Relaxed surfaces of Tl3VSe4 (Pnma)

Miller indices refer to the conventional cell with roughly a = 9.3 Å, b = 11.1 Å, c = 9.2 Å. A slab's termination, or an adsorbate's site, needn't be the most stable one. Unless it was free, the lattice is the bulk crystal's, which may come from another functional.

A (010) slab (16 Se, 12 Tl and 4 V atoms), relaxed in r2SCAN:
32
Lattice="9.394 0 0 0 9.6639 0 0 0 24.5153" pbc="T T F"
Tl 5.592 2.167 7.437
Tl 0.895 2.665 7.437
Se 6.438 5.154 7.61
Se 1.741 9.342 7.61
Tl 4.059 5.905 9.343
Tl 8.756 8.591 9.343
V 2.853 0.295 9.489
Se 7.81 2.236 9.459
Se 3.113 2.596 9.459
V 7.55 4.537 9.489
Se 0.191 5.504 9.731
Se 4.888 8.992 9.731
Se 6.267 5.069 11.288
Se 1.57 9.427 11.288
Tl 5.532 1.879 11.8
Tl 0.835 2.953 11.8
Tl 8.559 6.711 12.716
Tl 3.862 7.785 12.716
Se 7.824 0.237 13.227
Se 3.127 4.595 13.227
Se 4.506 0.672 14.784
Se 9.203 4.16 14.784
V 1.844 5.127 15.026
V 6.541 9.369 15.026
Se 6.281 7.068 15.056
Se 1.584 7.428 15.056
Tl 0.638 1.073 15.172
Tl 5.335 3.759 15.172
Se 7.654 0.322 16.905
Se 2.956 4.51 16.905
Tl 8.499 6.999 17.078
Tl 3.802 7.497 17.078

A (011) slab (32 Se, 24 Tl and 8 V atoms), relaxed in r2SCAN with the first 24 atoms held:
64
Lattice="9.394 0 0 0 14.6831 0 0 0 28.3376" pbc="T T F"
Tl 0.749 3.439 11.644
Tl 3.948 10.781 11.644
V 2.783 0.084 12.118
V 1.914 7.426 12.118
Tl 5.446 2.838 12.332
Tl 8.645 10.179 12.332
Se 9.273 6.773 12.865
Se 4.818 14.114 12.865
Tl 5.464 6.591 13.073
Tl 8.627 13.932 13.073
Se 1.605 1.092 13.782
Se 3.092 8.434 13.782
Se 7.789 2.832 14.556
Se 6.302 10.173 14.556
Tl 0.767 4.675 15.264
Tl 3.93 12.017 15.264
Se 4.576 4.493 15.472
Se 0.121 11.835 15.472
Tl 3.948 1.087 16.005
Tl 0.749 8.428 16.005
V 6.611 3.84 16.219
V 7.48 11.182 16.219
Tl 8.645 0.485 16.694
Tl 5.446 7.826 16.694
Se 6.42 1.776 7.276
Se 7.671 9.118 7.276
Tl 4.091 3.493 7.965
Tl 0.606 10.834 7.965
Se 0.129 3.635 8.364
Se 4.568 10.977 8.364
Tl 0.698 0.168 8.918
Tl 3.999 7.51 8.918
V 7.511 2.848 8.951
V 6.58 10.189 8.951
Tl 8.527 6.767 9.316
Tl 5.564 14.108 9.316
Se 6.24 4.595 9.714
Se 7.851 11.936 9.714
Se 3.003 1.581 10.372
Se 1.694 8.923 10.372
Se 7.743 1.335 10.691
Se 6.348 8.676 10.691
Se 3.105 5.649 11.351
Se 1.592 12.99 11.351
Se 7.802 5.617 16.986
Se 6.289 12.959 16.986
Se 1.651 2.59 17.646
Se 3.046 9.931 17.646
Se 6.391 2.343 17.966
Se 7.7 9.684 17.966
Se 1.543 6.671 18.624
Se 3.154 14.013 18.624
Tl 3.83 4.499 19.022
Tl 0.867 11.841 19.022
V 1.883 1.077 19.387
Tl 8.696 3.756 19.419
V 2.814 8.418 19.387
Tl 5.395 11.098 19.419
Se 9.265 0.289 19.974
Se 4.826 7.631 19.974
Tl 5.303 0.432 20.372
Tl 8.788 7.773 20.372
Se 2.974 2.148 21.062
Se 1.723 9.49 21.062

A (021) slab (48 Se, 36 Tl and 12 V atoms), relaxed in r2SCAN with the first 64 atoms held:
96
Lattice="9.394 0 0 0 22.2658 0 0 0 32.452" pbc="T T F"
V 7.48 21.921 11.581
Se 9.273 10.461 11.768
Tl 5.464 10.221 11.905
Tl 3.948 14.648 11.923
Se 7.789 6.184 12.078
Tl 8.645 13.854 12.377
Se 1.605 16.829 12.357
Se 2.998 20.246 12.539
Se 7.695 19.935 12.716
Se 6.302 1.086 12.898
Tl 3.948 4.061 12.878
Se 3.092 11.731 13.177
Tl 8.645 3.267 13.332
Tl 0.767 7.694 13.35
Se 4.576 7.455 13.487
V 2.783 18.26 13.674
V 6.611 6.593 13.98
Se 4.818 17.399 14.167
Tl 8.627 17.159 14.304
Tl 0.749 21.587 14.322
Se 6.302 13.122 14.477
Se 3.092 1.501 14.756
Tl 5.446 20.793 14.776
Se 1.699 4.918 14.938
Se 6.396 4.608 15.115
Se 7.789 8.025 15.297
Tl 0.749 10.999 15.277
Se 1.605 18.67 15.576
Tl 5.446 10.206 15.731
Tl 3.93 14.633 15.749
Se 0.121 14.393 15.886
V 1.914 2.933 16.073
V 7.48 13.532 16.379
Se 9.273 2.072 16.566
Tl 5.464 1.832 16.703
Tl 3.948 6.259 16.721
Se 7.789 20.061 16.876
Tl 8.645 5.466 17.175
Se 1.605 8.44 17.155
Se 2.998 11.857 17.337
Se 7.695 11.547 17.514
Se 6.302 14.964 17.696
Tl 3.948 17.938 17.676
Se 3.092 3.343 17.975
Tl 8.645 17.144 18.13
Tl 0.767 21.572 18.148
Se 4.576 21.332 18.285
V 2.783 9.872 18.472
V 6.611 20.47 18.778
Se 4.818 9.01 18.965
Tl 8.627 8.771 19.102
Tl 0.749 13.198 19.12
Se 6.302 4.734 19.275
Tl 5.446 12.404 19.574
Se 3.092 15.379 19.554
Se 1.699 18.795 19.736
Se 6.396 18.485 19.913
Tl 0.749 2.611 20.075
Se 7.789 21.902 20.095
Se 1.605 10.281 20.374
Tl 5.446 1.817 20.529
Tl 3.93 6.244 20.547
Se 0.121 6.004 20.684
V 1.914 16.81 20.871
Se 7.812 14.597 7.292
Tl 3.904 12.373 8.295
Tl 8.578 11.857 8.575
Tl 0.674 16.035 8.636
Se 4.602 15.903 8.827
V 6.612 15.002 9.18
Se 6.336 21.478 9.665
Se 3.132 9.896 9.975
Se 1.664 13.295 10.081
Se 6.368 12.971 10.289
Se 7.801 16.4 10.546
Tl 0.672 19.477 10.684
Tl 5.517 18.593 10.797
Tl 4.075 0.623 10.951
Se 0.122 0.526 11.235
V 1.912 11.296 11.272
V 7.482 5.169 21.18
Se 9.272 15.939 21.217
Tl 5.319 15.842 21.501
Tl 3.877 20.138 21.655
Tl 8.723 19.254 21.768
Se 1.593 0.065 21.906
Se 3.026 3.494 22.163
Se 7.73 3.17 22.371
Se 6.262 6.569 22.477
Se 3.058 17.253 22.787
V 2.782 1.463 23.272
Se 4.792 0.562 23.625
Tl 8.72 0.429 23.816
Tl 0.816 4.608 23.877
Tl 5.49 4.092 24.157
Se 1.582 1.868 25.16

A (111) slab (32 Se, 24 Tl and 8 V atoms), relaxed in r2SCAN with the first 24 atoms held:
64
Lattice="13.4774 0 0 -6.5479 12.9451 0 0 0 25.2713" pbc="T T F"
Se 7.465 4.458 10.437
Se 3.658 2.025 10.864
Se 2.598 8.472 10.906
Se 5.631 10.579 11.012
Tl 7.771 8.357 11.095
Tl 3.965 5.642 11.297
Se -1.511 10.375 11.347
Tl -1.729 4.144 11.642
Se 0.038 1.515 11.702
Se 9.415 1.529 11.679
Tl -4.347 11.887 11.67
Tl -0.345 7.66 12.239
Tl 6.511 0.705 13.032
Tl 7.895 4.221 13.629
Se -3.249 6.836 13.592
Se 6.128 6.85 13.57
Tl 3.965 9.423 13.601
Se 1.13 10.935 13.924
Tl 2.201 2.723 13.974
Tl 11.872 0.008 14.176
Se 7.465 10.731 14.259
Se 2.508 6.339 14.407
Se -2.979 12.838 14.365
Se -1.299 3.907 14.835
Tl -0.109 4.102 7.448
Se -0.436 10.387 7.846
Se 3.663 10.433 7.933
Tl 1.315 7.938 8.041
Se 1.107 1.447 8.167
Tl -2.575 12.859 8.261
Tl 9.148 6.135 8.366
Se 7.408 1.29 8.545
Se 10.51 3.368 8.602
Tl 5.368 3.486 8.564
Se -4.048 10.047 8.734
Se 5.628 7.4 9.065
Tl 11.712 0.127 9.238
V -1.94 9.471 9.303
Se -1.587 7.206 9.419
V 4.405 9.215 9.658
V 8.712 2.627 9.823
Se 1.119 4.64 10.094
V 1.507 2.398 10.198
Tl 1.35 11.493 10.174
V 4.659 5.967 15.073
Tl -1.731 9.817 15.097
Se 5.047 3.725 15.177
V -2.546 5.738 15.448
V -4.787 12.095 15.614
Se 7.754 1.159 15.852
Tl 7.932 8.238 16.034
V 1.558 11.839 15.968
Se 0.539 0.965 16.207
Se 3.667 11.263 16.537
Tl 0.798 4.879 16.707
Se 9.134 4.997 16.67
Se -1.241 7.075 16.727
Tl 10.496 2.23 16.905
Tl 2.193 8.451 17.011
Se 5.059 6.918 17.104
Tl 4.851 0.427 17.231
Se -4.045 10.877 17.338
Se 0.055 10.923 17.425
Tl 6.276 4.263 17.824
